Relaxed surfaces of TiMoAs2 (Pmc21)

Miller indices refer to the conventional cell with roughly a = 3.4 Å, b = 6.4 Å, c = 6.1 Å. A slab's termination, or an adsorbate's site, needn't be the most stable one. Unless it was free, the lattice is the bulk crystal's, which may come from another functional.

A (011) slab (12 As, 6 Mo and 6 Ti atoms), relaxed in r2SCAN with the first 10 atoms held:
24
Lattice="3.4243 0 0 0 8.8411 0 0 0 26.8371" pbc="T T F"
As 1.712 2.09 10.656
As 0 4.444 11.765
As 0 8.153 12.443
Ti 0 1.803 12.625
Mo 1.712 6.189 12.556
Mo 1.712 0.017 14.225
Ti 0 4.505 14.262
As 1.712 2.525 14.454
As 1.712 6.297 15.072
As 0 8.65 16.181
As 0 0.09 7.331
As 0 3.865 7.916
Mo 1.712 1.833 8.197
Ti 0 6.395 8.346
Mo 1.712 4.659 9.729
Ti 0 0.289 9.852
As 1.712 7.15 10.096
Mo 1.712 1.556 16.95
As 0 3.565 16.864
Ti 0 6.047 17.1
Mo 1.712 4.233 18.56
Ti 0 8.784 18.66
As 1.712 6.728 18.971
As 1.712 1.833 19.458

A (110) slab (16 As, 8 Mo and 8 Ti atoms), relaxed in r2SCAN:
32
Lattice="6.0983 0 0 0 7.2596 0 0 0 25.7312" pbc="T T F"
As 4.278 5.37 7.339
As 4.829 1.966 7.363
Ti 5.924 6.977 8.205
Mo 3.064 3.315 8.443
Ti 3.147 0.491 8.612
Mo 5.985 4.064 8.703
As 1.822 5.577 9.091
As 1.144 1.892 9.202
As 4.881 0.242 10.436
As 4.245 3.862 10.497
Ti 0.054 5.317 11.124
Mo 2.959 1.708 11.157
Mo 6.034 2.368 11.567
Ti 3.053 6.054 11.572
As 1.202 0.266 12.342
As 1.83 3.858 12.311
As 4.252 2.148 13.389
As 4.879 5.816 13.42
Mo 2.985 0.046 14.164
Ti 0.004 3.62 14.16
Mo 6.008 0.706 14.574
Ti 3.104 4.357 14.607
As 1.196 5.811 15.235
As 1.832 2.172 15.295
As 4.193 0.522 16.529
As 4.871 4.097 16.641
Mo 2.936 5.61 17.028
Ti 0.098 1.923 17.119
Mo 0.015 6.359 17.288
Ti 2.875 2.696 17.527
As 1.78 0.448 18.369
As 1.229 4.304 18.392

A (102) slab (20 As, 10 Mo and 10 Ti atoms), relaxed in r2SCAN with the first 16 atoms held:
40
Lattice="6.4013 0 0 0 9.1701 0 0 0 25.4125" pbc="T T F"
Ti 5.988 2.558 11.009
Ti 0.414 7.143 11.009
As 5.249 0.068 11.231
As 1.153 4.653 11.231
As 2.091 1.761 11.904
As 4.31 6.346 11.904
Mo 3.591 3.886 12.092
Mo 2.81 8.471 12.092
Ti 0.414 0.53 13.286
Ti 5.988 5.115 13.286
As 5.249 2.625 13.508
As 1.153 7.21 13.508
As 2.091 4.318 14.182
As 4.31 8.903 14.182
Mo 2.81 1.858 14.37
Mo 3.591 6.443 14.37
As 4.041 1.176 7.22
As 2.36 5.761 7.22
Mo 2.84 3.404 7.817
Mo 3.562 7.989 7.817
Ti 5.805 0.034 8.766
As 1.057 2.07 8.834
Ti 0.596 4.619 8.766
As 5.345 6.655 8.834
As 4.404 3.824 9.605
As 1.997 8.409 9.605
Mo 3.575 1.314 9.794
Mo 2.826 5.899 9.794
Ti 0.406 3.093 15.619
Ti 5.995 7.678 15.619
As 1.208 0.575 15.803
As 5.193 5.16 15.803
Mo 2.743 4.278 16.543
Mo 3.658 8.863 16.543
As 4.14 2.193 16.694
As 2.261 6.778 16.694
Ti 6.076 1.07 17.691
Ti 0.325 5.655 17.691
As 1.028 3.283 18.154
As 5.373 7.868 18.154

A (111) slab (16 As, 8 Mo and 8 Ti atoms), relaxed in r2SCAN with the first 14 atoms held:
32
Lattice="6.9939 0 0 1.6765 7.0633 0 0 0 25.2163" pbc="T T F"
As 5.38 4.289 10.924
Mo 3.432 2.562 11.079
As 5.085 0.668 11.219
As 1.045 1.648 11.34
Ti 4.334 6.807 11.451
As 2.426 5.011 11.598
Ti 6.993 5.427 12.455
Mo 6.09 2.639 12.762
As 3.703 3.027 13.63
Mo 1.755 1.3 13.784
As 5.085 6.469 13.925
As 6.362 0.385 14.045
Ti 2.658 5.545 14.157
As 7.743 3.749 14.304
Mo 2.296 5.045 7.775
As 6.909 5.527 8.094
As 6.649 1.956 8.447
As 2.69 2.767 8.495
Mo 4.993 3.755 8.642
As 4.118 6.312 8.681
Ti 4.362 1 8.838
Ti 1.642 6.625 9.706
Mo 7.798 3.869 9.955
Ti 5.333 4.196 15.259
Mo 4.427 1.382 15.479
Mo 0.093 0.019 16.325
As 2.065 1.518 16.494
Ti 7.946 4.201 16.72
As 3.295 5.156 16.718
As 6.482 6.175 16.865
As 6.162 2.378 17.126
Ti 3.786 2.883 17.468
